Relaxed structures from a DFT study of Si on Hf's site next to interstitial O in HfO2 (Pca21)

They can include metastable forms and reference structures, such as a clean host or a free molecule. Learned potentials proposed many of the starting structures, and made any amorphous part.

A periodic cell (Hf47O97Si, charge +1, net moment 1 μB), relaxed in HSE06:
145
Lattice="-5.245 -10.0681 5.0615 -5.245 5.0341 -10.1229 5.245 -5.0341 -10.1229" pbc="T T T"
Hf -0.167 -1.16 -17.725
O -1.529 -4.924 -16.428
O -1.408 0.17 -16.448
O -0.733 -2.211 -15.941
Hf -2.456 -1.189 -15.173
Hf -2.426 -6.291 -15.122
Hf 0.164 -3.845 -15.146
O -3.836 -5.212 -14.012
O -1.185 -4.868 -13.9
O -3.832 -0.191 -13.912
O -1.208 0.179 -13.92
O -4.507 -7.866 -13.414
O -1.893 -7.227 -13.351
O -4.539 -2.862 -13.365
O 0.748 -2.818 -13.378
O -1.897 -2.189 -13.386
Hf -5.414 -6.21 -12.662
Hf -2.791 -3.867 -12.678
Hf -2.789 -8.921 -12.612
Hf -0.136 -6.218 -12.619
Hf 2.468 -3.83 -12.627
Hf -0.177 -1.159 -12.63
Hf -2.798 1.176 -12.645
O -4.031 -10.27 -11.38
O -4.022 -5.227 -11.433
O 1.228 -5.18 -11.395
O -1.405 -4.836 -11.393
O 3.852 -4.818 -11.384
O -4.041 -0.188 -11.377
O -1.439 0.19 -11.381
O -1.417 -9.89 -11.267
O -5.952 -7.22 -10.863
O -3.327 -2.871 -10.858
O -5.954 -2.186 -10.862
O -3.344 -7.892 -10.85
O -0.701 -7.197 -10.837
O 1.913 -2.868 -10.82
O -0.707 -2.166 -10.84
O -3.33 2.176 -10.843
Hf -5.076 -8.909 -10.131
Hf -2.445 -6.209 -10.143
Hf 2.796 -6.201 -10.123
Hf -5.065 -3.863 -10.141
Hf 0.154 -3.861 -10.123
Hf -2.469 -1.176 -10.118
Hf -5.073 1.171 -10.101
Hf -2.4 -11.266 -10.016
Hf 0.212 -8.888 -10.048
O -3.838 -5.23 -8.876
O 1.412 -5.197 -8.865
O -1.225 -4.838 -8.861
O 4.042 -4.823 -8.863
O -3.801 -10.213 -8.847
O -6.434 -4.861 -8.836
O -3.797 -0.182 -8.837
O -6.343 0.136 -8.831
O -1.219 0.182 -8.845
O -1.06 -9.928 -8.636
O -4.565 -7.893 -8.32
O 0.726 -7.79 -8.329
O -7.162 -7.203 -8.305
O -1.929 -7.209 -8.34
O 3.347 -7.206 -8.343
O -4.557 -2.863 -8.335
O 0.727 -2.846 -8.329
O -7.245 -2.201 -8.311
O -1.919 -2.192 -8.321
O -4.515 2.194 -8.308
O -1.888 -12.079 -8.071
Hf 2.445 -8.851 -7.564
Hf -2.847 -8.826 -7.571
Hf -5.402 -6.223 -7.578
Hf -0.182 -6.18 -7.597
Hf -2.808 -3.867 -7.602
Hf 2.458 -3.882 -7.586
Hf -5.423 -1.195 -7.564
Hf -0.197 -1.209 -7.603
Hf -2.807 1.182 -7.569
Hf -7.927 -3.942 -7.547
Si -0.615 -10.985 -7.219
O 0.815 -10.151 -6.58
O -4.104 -10.233 -6.297
O -1.586 -9.922 -6.273
O -9.262 -5.215 -6.324
O -4.028 -5.219 -6.331
O 1.21 -5.233 -6.324
O -6.639 -4.869 -6.284
O -1.418 -4.826 -6.322
O -4.084 -0.159 -6.312
O -1.424 0.155 -6.33
O -0.692 -12.123 -5.866
O -3.364 -7.87 -5.778
O -5.962 -7.204 -5.771
O -0.753 -7.218 -5.818
O -8.579 -2.854 -5.819
O 1.922 -2.878 -5.779
O -3.343 -2.848 -5.804
O -5.959 -2.223 -5.782
O -0.706 -2.168 -5.773
O 1.883 -7.92 -5.735
O -3.301 2.177 -5.71
Hf 0.173 -13.877 -5.09
Hf 0.123 -8.866 -5.054
Hf -2.457 -6.189 -5.054
Hf 0.169 -3.858 -5.053
Hf -2.558 -11.269 -4.973
Hf -5.11 -8.883 -5.031
Hf -7.712 -6.234 -5.018
Hf -5.057 -3.879 -5.029
Hf -2.475 -1.193 -5.035
O -3.856 -10.23 -3.768
O -1.231 -9.882 -3.777
O -9.089 -5.195 -3.799
O -3.835 -5.222 -3.794
O -1.21 -4.848 -3.793
O -3.813 -0.165 -3.78
O -1.202 0.23 -3.796
O -6.456 -4.848 -3.735
O -1.9 -12.264 -3.261
O -1.915 -7.207 -3.259
O 0.711 -2.851 -3.255
O -4.514 -2.841 -3.29
O -1.902 -2.16 -3.258
O -4.544 -7.894 -3.21
O -7.164 -7.214 -3.237
Hf -2.781 -8.873 -2.504
Hf -5.418 -6.219 -2.479
Hf -0.166 -6.206 -2.52
Hf -2.797 -3.853 -2.515
Hf -0.164 -1.177 -2.517
O -4.019 -10.31 -1.29
O -4.041 -5.222 -1.285
O -1.405 -4.828 -1.256
O -1.408 -9.888 -1.246
O -3.36 -2.792 -0.8
O -3.361 -7.914 -0.676
O -5.968 -7.268 -0.699
O -0.702 -2.163 -0.725
Hf -5.091 -9.008 -0.113
Hf -2.441 -11.27 0.008
Hf -2.436 -6.192 0.005
O -3.559 -4.906 1.082
O -3.823 -10.231 1.26
O -4.775 -6.838 1.745
O -4.686 -8.116 1.926

A periodic cell (Hf47O97Si), relaxed in HSE06:
145
Lattice="-5.245 -10.0681 5.0615 -5.245 5.0341 -10.1229 5.245 -5.0341 -10.1229" pbc="T T T"
Hf -0.162 -1.15 -17.724
O -1.508 -4.907 -16.421
O -1.409 0.18 -16.448
O -0.73 -2.202 -15.937
Hf -2.451 -1.173 -15.168
Hf -2.432 -6.278 -15.134
Hf 0.164 -3.843 -15.149
O -3.839 -5.211 -14.006
O -1.192 -4.858 -13.898
O -3.827 -0.191 -13.906
O -1.198 0.18 -13.917
O -4.512 -7.867 -13.412
O -1.902 -7.213 -13.351
O -4.544 -2.862 -13.354
O 0.746 -2.821 -13.373
O -1.895 -2.181 -13.377
Hf -5.414 -6.205 -12.67
Hf -2.794 -3.861 -12.678
Hf -2.791 -8.914 -12.617
Hf -0.137 -6.215 -12.623
Hf 2.478 -3.83 -12.637
Hf -0.169 -1.158 -12.631
Hf -2.799 1.176 -12.638
O -4.036 -10.255 -11.379
O -4.025 -5.221 -11.431
O 1.223 -5.17 -11.394
O -1.406 -4.826 -11.391
O 3.85 -4.828 -11.388
O -4.042 -0.19 -11.369
O -1.431 0.189 -11.38
O -1.421 -9.881 -11.284
O -5.949 -7.217 -10.868
O -3.324 -2.865 -10.853
O -5.962 -2.184 -10.852
O -3.341 -7.883 -10.849
O -0.704 -7.185 -10.837
O 1.926 -2.864 -10.822
O -0.698 -2.16 -10.838
O -3.324 2.172 -10.837
Hf -5.069 -8.898 -10.125
Hf -2.445 -6.2 -10.143
Hf 2.794 -6.197 -10.124
Hf -5.071 -3.858 -10.14
Hf 0.162 -3.852 -10.121
Hf -2.461 -1.174 -10.111
Hf -5.075 1.17 -10.095
Hf -2.376 -11.262 -10.011
Hf 0.207 -8.875 -10.049
O -3.841 -5.226 -8.876
O 1.416 -5.185 -8.864
O -6.448 -4.861 -8.851
O -1.224 -4.83 -8.86
O 4.046 -4.814 -8.866
O -3.791 -10.215 -8.847
O -3.78 -0.176 -8.829
O -6.322 0.134 -8.815
O -1.205 0.187 -8.843
O -1.053 -9.929 -8.671
O -4.552 -7.892 -8.312
O 0.719 -7.769 -8.319
O -7.157 -7.216 -8.314
O -1.927 -7.204 -8.342
O 3.347 -7.188 -8.338
O -4.539 -2.862 -8.338
O 0.724 -2.843 -8.32
O -7.181 -2.209 -8.303
O -1.911 -2.186 -8.317
O -4.517 2.196 -8.299
O -1.865 -12.112 -8.105
Hf -2.817 -8.842 -7.575
Hf -5.411 -6.217 -7.584
Hf -0.182 -6.168 -7.593
Hf -7.981 -3.918 -7.572
Hf -2.804 -3.863 -7.601
Hf 2.46 -3.868 -7.588
Hf -5.405 -1.197 -7.559
Hf -0.187 -1.192 -7.588
Hf -2.795 1.191 -7.561
Hf 2.453 -8.831 -7.542
Si -0.521 -11.059 -7.293
O 0.865 -10.115 -6.562
O -4.084 -10.237 -6.3
O -1.535 -9.959 -6.324
O -9.266 -5.236 -6.312
O -4.026 -5.228 -6.333
O 1.21 -5.223 -6.32
O -6.643 -4.866 -6.296
O -1.421 -4.824 -6.314
O -4.073 -0.153 -6.305
O -1.427 0.157 -6.324
O -0.668 -12.14 -5.873
O -3.341 -7.889 -5.774
O -5.955 -7.206 -5.776
O -0.753 -7.217 -5.822
O -8.561 -2.868 -5.796
O -3.347 -2.852 -5.812
O 1.919 -2.872 -5.778
O -5.949 -2.204 -5.765
O -0.706 -2.174 -5.772
O 1.886 -7.895 -5.717
O -3.301 2.183 -5.705
Hf 0.177 -13.879 -5.102
Hf 0.124 -8.87 -5.068
Hf -2.458 -6.194 -5.051
Hf -2.528 -11.255 -5.006
Hf -5.098 -8.882 -5.035
Hf -7.71 -6.221 -5.032
Hf -5.064 -3.879 -5.04
Hf 0.166 -3.858 -5.043
Hf -2.472 -1.189 -5.035
O -3.844 -10.235 -3.771
O -1.23 -9.877 -3.796
O -9.084 -5.198 -3.794
O -3.839 -5.222 -3.797
O -1.209 -4.86 -3.787
O -3.825 -0.171 -3.778
O -1.236 0.179 -3.807
O -6.46 -4.841 -3.745
O -1.899 -12.254 -3.268
O -1.918 -7.211 -3.258
O -4.525 -2.846 -3.293
O -1.903 -2.187 -3.264
O -4.541 -7.886 -3.224
O -7.164 -7.209 -3.246
O 0.704 -2.871 -3.238
Hf -2.792 -8.873 -2.501
Hf -5.421 -6.21 -2.488
Hf -0.177 -6.212 -2.504
Hf -2.802 -3.861 -2.505
Hf -0.17 -1.18 -2.523
O -4.027 -10.285 -1.272
O -1.408 -9.888 -1.261
O -4.059 -5.219 -1.28
O -1.421 -4.838 -1.238
O -3.371 -2.766 -0.822
O -3.354 -7.909 -0.675
O -5.972 -7.263 -0.724
O -0.707 -2.171 -0.718
Hf -2.445 -11.262 0.002
Hf -5.094 -8.962 -0.049
Hf -2.462 -6.198 0.06
O -3.514 -4.803 1.048
O -3.836 -10.298 1.267
O -4.588 -6.801 1.84
O -4.645 -8.201 1.907

A periodic cell (Hf47O97Si, charge -2), relaxed in HSE06:
145
Lattice="-5.245 -10.0681 5.0615 -5.245 5.0341 -10.1229 5.245 -5.0341 -10.1229" pbc="T T T"
Hf -0.167 -1.175 -17.698
O -1.363 -4.863 -16.493
O -1.446 0.171 -16.416
O -0.703 -2.183 -15.891
Hf -2.447 -6.195 -15.199
Hf 0.178 -3.88 -15.188
Hf -2.459 -1.193 -15.171
O -3.881 -5.224 -13.952
O -1.221 -4.846 -13.963
O -3.807 -0.156 -13.911
O -1.191 0.187 -13.875
O -4.536 -2.816 -13.512
O -4.543 -7.896 -13.356
O -1.904 -2.203 -13.439
O -1.994 -7.15 -13.346
O 0.695 -2.874 -13.35
Hf -5.426 -6.206 -12.665
Hf -2.788 -3.895 -12.749
Hf -2.774 -8.87 -12.638
Hf -0.216 -6.218 -12.612
Hf 2.447 -3.857 -12.622
Hf -0.222 -1.208 -12.594
Hf -2.782 1.148 -12.585
O -1.441 -4.857 -11.451
O -4.035 -10.263 -11.364
O -1.407 -9.901 -11.406
O -4.046 -5.277 -11.353
O 1.215 -5.229 -11.364
O -4.104 -0.212 -11.361
O 3.858 -4.787 -11.347
O -1.486 0.118 -11.328
O -3.342 -2.878 -11.122
O -6.126 -2.291 -11.137
O -5.972 -7.249 -10.881
O 1.933 -2.84 -10.85
O -3.367 2.206 -10.874
O -3.319 -7.911 -10.824
O -0.75 -7.208 -10.811
O -0.772 -2.217 -10.823
Hf 0.193 -8.889 -10.172
Hf -5.057 -3.785 -10.227
Hf -2.448 -11.225 -10.094
Hf -5.066 -8.892 -10.11
Hf -2.435 -6.175 -10.086
Hf 2.821 -6.219 -10.125
Hf 0.186 -3.851 -10.125
Hf -5.058 1.177 -10.067
Hf -2.652 -1.34 -10.003
O -4.503 -2.185 -9.171
O -0.98 -5.059 -9.038
O -1.194 -9.884 -8.879
O -6.299 -4.88 -8.894
O -6.438 0.143 -8.9
O -3.833 -10.234 -8.828
O 1.524 -5.216 -8.831
O -3.542 -4.789 -8.79
O 4.066 -4.835 -8.822
O -3.718 0.017 -8.811
O -1.19 -0.013 -8.805
O -4.511 -7.795 -8.381
O -1.917 -12.236 -8.291
O 0.712 -7.915 -8.344
O -7.185 -7.234 -8.32
O -1.947 -7.214 -8.295
O 3.344 -7.22 -8.304
O 0.714 -2.868 -8.315
O -1.976 -2.516 -8.291
O -7.06 -2.24 -8.316
O -4.519 2.209 -8.247
Hf -0.159 -11.231 -7.6
Hf -2.816 -8.876 -7.577
Hf 2.493 -8.928 -7.629
Hf -0.14 -6.235 -7.648
Hf 2.473 -3.856 -7.584
Hf -8.031 -3.835 -7.575
Si -2.791 -3.815 -7.634
Hf -5.468 -6.241 -7.509
Hf -5.274 -1.34 -7.525
Hf -0.136 -1.217 -7.522
Hf -2.727 1.202 -7.509
O -4.085 -3.061 -6.928
O -1.744 -4.698 -6.638
O 1.221 -10.225 -6.352
O -1.418 -9.861 -6.351
O -6.709 -4.886 -6.361
O -4.074 -10.282 -6.304
O -9.275 -5.176 -6.278
O 1.118 -5.17 -6.325
O -3.958 -0.26 -6.256
O -1.368 0.18 -6.285
O -4.156 -5.444 -6.205
O -0.685 -12.197 -5.769
O -3.373 -7.963 -5.767
O 1.904 -7.869 -5.847
O -6.038 -7.317 -5.804
O -0.755 -7.135 -5.846
O -8.579 -2.832 -5.8
O 1.906 -2.82 -5.799
O -0.743 -2.173 -5.734
O -3.325 2.163 -5.722
O -5.963 -2.159 -5.642
Hf -2.534 -6.181 -5.159
Hf -2.45 -11.217 -5.059
Hf 0.141 -8.846 -5.11
Hf -4.952 -3.854 -5.063
Hf 0.162 -13.896 -5.03
Hf -5.128 -8.972 -5.007
Hf -7.712 -6.193 -5.042
Hf 0.198 -3.807 -5.032
Hf -2.42 -1.192 -4.893
O -3.107 -3.073 -4.703
O -1.209 -4.867 -3.946
O -3.804 -10.261 -3.766
O -1.205 -9.865 -3.82
O -3.875 -5.329 -3.75
O -9.066 -5.206 -3.768
O -6.46 -4.856 -3.839
O -1.193 0.188 -3.767
O -3.865 -0.209 -3.74
O -1.954 -7.212 -3.385
O -1.908 -12.248 -3.284
O -7.135 -7.237 -3.279
O 0.683 -2.853 -3.251
O -4.592 -7.955 -3.211
O -4.753 -2.999 -2.934
O -1.907 -1.996 -2.924
Hf -0.213 -6.191 -2.611
Hf -2.853 -3.787 -2.628
Hf -2.772 -8.837 -2.526
Hf -5.405 -6.192 -2.543
Hf -0.115 -1.16 -2.442
O -1.422 -4.826 -1.358
O -1.43 -9.92 -1.299
O -4.009 -5.248 -1.257
O -4.03 -10.276 -1.245
O -3.357 -7.893 -0.705
O -5.976 -7.218 -0.715
O -3.298 -2.882 -0.666
O -0.631 -2.114 -0.603
Hf -2.412 -6.174 -0.052
Hf -2.417 -11.239 0.011
Hf -5.068 -8.888 0
O -3.78 -10.236 1.286
O -3.812 -5.252 1.252
O -4.538 -7.891 1.823

A periodic cell (Hf47O97Si, charge +1, net moment 1 μB), relaxed in DD-r2SCAN (21.2% exact exchange):
145
Lattice="-5.2256 -10.0338 5.043 -5.2256 5.0169 -10.086 5.2256 -5.0169 -10.086" pbc="T T T"
Hf -0.165 -1.152 -17.66
O -1.512 -4.897 -16.366
O -1.396 0.176 -16.388
O -0.726 -2.195 -15.873
Hf -2.425 -6.261 -15.073
Hf 0.16 -3.835 -15.094
Hf -2.448 -1.182 -15.118
O -3.833 -5.2 -13.959
O -1.192 -4.843 -13.85
O -3.826 -0.195 -13.861
O -1.209 0.184 -13.869
O -4.499 -7.845 -13.353
O -1.897 -7.191 -13.296
O -4.531 -2.859 -13.305
O 0.74 -2.813 -13.32
O -1.897 -2.172 -13.323
Hf -2.779 -8.889 -12.566
Hf -5.394 -6.185 -12.616
Hf -0.138 -6.193 -12.575
Hf -2.781 -3.854 -12.632
Hf 2.458 -3.817 -12.582
Hf -0.175 -1.152 -12.583
Hf -2.788 1.17 -12.599
O -4.002 -5.214 -11.39
O 1.228 -5.165 -11.355
O -1.394 -4.812 -11.352
O -4.008 -10.242 -11.335
O 3.843 -4.797 -11.344
O -4.02 -0.191 -11.335
O -1.426 0.196 -11.34
O -1.406 -9.85 -11.227
O -3.327 -7.87 -10.799
O -5.925 -7.188 -10.811
O -0.696 -7.164 -10.789
O -3.31 -2.866 -10.807
O 1.912 -2.864 -10.77
O -5.928 -2.17 -10.808
O -0.698 -2.15 -10.788
O -3.311 2.162 -10.791
Hf -5.057 -8.879 -10.093
Hf -2.438 -6.184 -10.107
Hf 2.783 -6.176 -10.088
Hf -5.048 -3.851 -10.104
Hf 0.152 -3.849 -10.086
Hf -2.461 -1.169 -10.081
Hf -5.056 1.167 -10.064
Hf -2.391 -11.224 -9.98
Hf 0.209 -8.856 -10.01
O -3.789 -10.182 -8.812
O -3.832 -5.218 -8.843
O 1.399 -5.183 -8.833
O -6.419 -4.839 -8.806
O -1.229 -4.815 -8.829
O 4.019 -4.799 -8.832
O -3.791 -0.187 -8.804
O -6.326 0.144 -8.795
O -1.223 0.189 -8.813
O -1.053 -9.897 -8.604
O -4.553 -7.873 -8.276
O 0.718 -7.767 -8.286
O -7.143 -7.171 -8.263
O -1.926 -7.18 -8.301
O 3.329 -7.172 -8.304
O -4.547 -2.86 -8.293
O 0.716 -2.844 -8.286
O -7.226 -2.184 -8.267
O -1.919 -2.176 -8.279
O -4.505 2.182 -8.266
O -1.877 -12.035 -8.03
Hf -5.383 -6.199 -7.55
Hf -0.181 -6.155 -7.569
Hf -2.798 -3.855 -7.573
Hf 2.449 -3.869 -7.558
Hf -0.196 -1.202 -7.575
Hf -2.834 -8.798 -7.54
Hf 2.44 -8.821 -7.537
Hf -7.9 -3.929 -7.523
Hf -5.402 -1.188 -7.537
Hf -2.796 1.177 -7.542
Si -0.609 -10.95 -7.192
O 0.826 -10.13 -6.553
O -4.079 -10.204 -6.273
O -1.567 -9.882 -6.25
O -9.223 -5.202 -6.301
O -4.007 -5.206 -6.307
O 1.213 -5.22 -6.301
O -6.609 -4.846 -6.264
O -1.407 -4.803 -6.298
O -4.061 -0.163 -6.289
O -1.413 0.16 -6.308
O -0.686 -12.077 -5.835
O -0.745 -7.186 -5.786
O -8.546 -2.849 -5.79
O -3.327 -2.844 -5.772
O -3.345 -7.851 -5.745
O 1.882 -7.9 -5.701
O -5.934 -7.17 -5.736
O 1.92 -2.874 -5.745
O -5.934 -2.206 -5.75
O -0.698 -2.153 -5.739
O -3.283 2.162 -5.677
Hf 0.169 -13.832 -5.072
Hf -2.549 -11.226 -4.957
Hf -5.093 -8.853 -5.011
Hf 0.122 -8.837 -5.036
Hf -7.684 -6.209 -5
Hf -2.45 -6.165 -5.034
Hf -5.042 -3.866 -5.011
Hf 0.167 -3.846 -5.033
Hf -2.468 -1.185 -5.017
O -3.85 -10.2 -3.753
O -1.236 -9.841 -3.765
O -9.063 -5.181 -3.785
O -3.831 -5.21 -3.779
O -1.214 -4.826 -3.778
O -3.81 -0.17 -3.767
O -1.208 0.233 -3.784
O -6.441 -4.824 -3.724
O -4.506 -2.838 -3.268
O -1.901 -12.212 -3.237
O -4.535 -7.874 -3.184
O -7.144 -7.18 -3.212
O -1.916 -7.174 -3.233
O 0.702 -2.849 -3.23
O -1.902 -2.147 -3.236
Hf -2.772 -8.844 -2.494
Hf -5.398 -6.192 -2.47
Hf -0.167 -6.182 -2.508
Hf -2.788 -3.841 -2.505
Hf -0.165 -1.172 -2.509
O -3.999 -10.278 -1.283
O -4.02 -5.21 -1.278
O -1.397 -9.849 -1.243
O -1.396 -4.806 -1.249
O -3.345 -2.785 -0.79
O -3.343 -7.894 -0.657
O -5.938 -7.234 -0.68
O -0.695 -2.148 -0.712
Hf -5.074 -8.976 -0.108
Hf -2.434 -11.229 0.007
Hf -2.432 -6.168 0.009
O -3.549 -4.885 1.079
O -3.818 -10.204 1.256
O -4.737 -6.821 1.755
O -4.678 -8.099 1.942

A periodic cell (Hf47O97Si), relaxed in DD-r2SCAN (21.2% exact exchange):
145
Lattice="-5.2256 -10.0338 5.043 -5.2256 5.0169 -10.086 5.2256 -5.0169 -10.086" pbc="T T T"
Hf -0.16 -1.145 -17.661
O -1.492 -4.883 -16.361
O -1.396 0.184 -16.39
O -0.723 -2.189 -15.871
Hf -2.433 -6.25 -15.089
Hf 0.16 -3.836 -15.098
Hf -2.444 -1.169 -15.115
O -3.836 -5.2 -13.953
O -1.199 -4.835 -13.851
O -3.822 -0.198 -13.857
O -1.201 0.183 -13.869
O -4.504 -7.848 -13.355
O -1.906 -7.181 -13.299
O -4.536 -2.861 -13.296
O 0.736 -2.819 -13.317
O -1.896 -2.166 -13.318
Hf -2.781 -8.884 -12.574
Hf -5.394 -6.183 -12.625
Hf -0.14 -6.193 -12.582
Hf -2.784 -3.85 -12.633
Hf 2.467 -3.82 -12.595
Hf -0.167 -1.154 -12.587
Hf -2.789 1.168 -12.594
O -4.005 -5.21 -11.39
O 1.223 -5.159 -11.356
O -1.396 -4.805 -11.352
O 3.84 -4.809 -11.351
O -4.012 -10.23 -11.337
O -4.022 -0.196 -11.329
O -1.418 0.193 -11.34
O -1.41 -9.843 -11.245
O -3.324 -7.864 -10.801
O -5.923 -7.188 -10.818
O -0.699 -7.155 -10.792
O -3.308 -2.863 -10.804
O 1.925 -2.863 -10.773
O -5.937 -2.171 -10.801
O -0.69 -2.146 -10.789
O -3.307 2.156 -10.788
Hf -5.051 -8.871 -10.089
Hf -2.438 -6.178 -10.108
Hf 2.781 -6.175 -10.09
Hf -5.055 -3.848 -10.104
Hf 0.16 -3.843 -10.087
Hf -2.454 -1.169 -10.076
Hf -5.059 1.163 -10.059
Hf -2.369 -11.224 -9.978
Hf 0.204 -8.847 -10.014
O -3.781 -10.187 -8.814
O -3.835 -5.217 -8.845
O 1.403 -5.175 -8.834
O -6.433 -4.842 -8.822
O -1.228 -4.81 -8.831
O 4.023 -4.793 -8.837
O -3.775 -0.183 -8.799
O -6.307 0.14 -8.781
O -1.21 0.191 -8.813
O -1.049 -9.897 -8.64
O -4.541 -7.874 -8.272
O 0.712 -7.75 -8.278
O -7.137 -7.187 -8.274
O -1.925 -7.177 -8.305
O 3.329 -7.157 -8.301
O -4.53 -2.862 -8.298
O 0.713 -2.843 -8.279
O -7.161 -2.196 -8.262
O -1.911 -2.174 -8.277
O -4.506 2.181 -8.26
O -1.859 -12.068 -8.067
Hf -5.391 -6.196 -7.559
Hf -0.181 -6.147 -7.567
Hf -2.794 -3.854 -7.574
Hf 2.451 -3.858 -7.563
Hf -0.186 -1.188 -7.562
Hf -2.803 -8.817 -7.548
Hf 2.448 -8.803 -7.517
Hf -7.954 -3.908 -7.548
Hf -5.385 -1.193 -7.533
Hf -2.784 1.183 -7.535
Si -0.514 -11.024 -7.267
O 0.877 -10.097 -6.532
O -4.059 -10.21 -6.28
O -1.516 -9.921 -6.301
O -9.227 -5.225 -6.292
O -4.006 -5.218 -6.311
O 1.212 -5.213 -6.299
O -6.614 -4.845 -6.277
O -1.41 -4.805 -6.293
O -4.051 -0.16 -6.285
O -1.416 0.159 -6.304
O -0.662 -12.097 -5.848
O -0.745 -7.187 -5.792
O -8.529 -2.864 -5.771
O -3.332 -2.851 -5.782
O -3.322 -7.872 -5.743
O 1.885 -7.879 -5.685
O -5.927 -7.175 -5.745
O 1.916 -2.871 -5.747
O -5.925 -2.19 -5.735
O -0.7 -2.162 -5.741
O -3.285 2.167 -5.675
Hf 0.173 -13.838 -5.086
Hf 0.123 -8.843 -5.051
Hf -2.518 -11.216 -4.991
Hf -5.081 -8.856 -5.018
Hf -7.683 -6.2 -5.016
Hf -2.451 -6.173 -5.033
Hf -5.049 -3.867 -5.024
Hf 0.163 -3.849 -5.026
Hf -2.466 -1.184 -5.02
O -3.838 -10.209 -3.76
O -1.235 -9.84 -3.784
O -9.058 -5.186 -3.783
O -3.834 -5.212 -3.784
O -1.213 -4.839 -3.774
O -3.822 -0.178 -3.768
O -1.242 0.182 -3.796
O -6.445 -4.821 -3.735
O -4.518 -2.846 -3.271
O -1.899 -12.207 -3.247
O -4.531 -7.869 -3.204
O -7.144 -7.178 -3.226
O -1.918 -7.181 -3.236
O 0.694 -2.871 -3.216
O -1.904 -2.176 -3.244
Hf -2.782 -8.848 -2.494
Hf -5.402 -6.188 -2.482
Hf -0.178 -6.19 -2.494
Hf -2.794 -3.852 -2.498
Hf -0.171 -1.177 -2.516
O -4.007 -10.256 -1.27
O -1.398 -9.851 -1.259
O -4.038 -5.212 -1.273
O -1.413 -4.818 -1.233
O -3.355 -2.764 -0.811
O -3.337 -7.893 -0.662
O -5.947 -7.235 -0.716
O -0.7 -2.159 -0.708
Hf -2.438 -11.224 -0.001
Hf -5.077 -8.934 -0.049
Hf -2.46 -6.178 0.062
O -3.509 -4.793 1.05
O -3.83 -10.272 1.259
O -4.573 -6.783 1.826
O -4.639 -8.183 1.909
